Relaxed crystal structures

Co2HfSi (Fm-3m), relaxed in r2SCAN:
{"group": "Fm-3m", "cell": {"a": 5.919}, "sites": [["Co", "8c", 0.25, 0.25, 0.25], ["Hf", "4a", 0, 0, 0], ["Si", "4b", 0.5, 0.5, 0.5]]}

ScCo2As (Fm-3m), relaxed in r2SCAN:
{"group": "Fm-3m", "cell": {"a": 5.938}, "sites": [["Co", "8c", 0.25, 0.25, 0.25], ["Sc", "4a", 0, 0, 0], ["As", "4b", 0.5, 0.5, 0.5]]}

Co2HfGe (Fm-3m), relaxed in r2SCAN:
{"group": "Fm-3m", "cell": {"a": 5.997}, "sites": [["Co", "8c", 0.25, 0.25, 0.25], ["Hf", "4a", 0, 0, 0], ["Ge", "4b", 0.5, 0.5, 0.5]]}

PaCo2Ga (Fm-3m), relaxed in r2SCAN:
{"group": "Fm-3m", "cell": {"a": 6.325}, "sites": [["Co", "8c", 0.25, 0.25, 0.25], ["Pa", "4a", 0, 0, 0], ["Ga", "4b", 0.5, 0.5, 0.5]]}

Co2HfGe (P63/mmc), relaxed in r2SCAN:
{"group": "P6_3/mmc", "cell": {"a": 4.051, "c": 7.99}, "sites": [["Co", "4f", "1/3", "2/3", 0.5958], ["Hf", "2c", "1/3", "2/3", 0.25], ["Ge", "2a", 0, 0, 0]]}

Co2HfGe (Pnma), relaxed in r2SCAN:
{"group": "Pnma", "cell": {"a": 6.793, "b": 6.447, "c": 5.145}, "sites": [["Co", "8d", 0.1922, 0.0571, 0.5831], ["Hf", "4c", 0.0313, 0.25, 0.1412], ["Ge", "4c", 0.3912, 0.25, 0.8636]]}
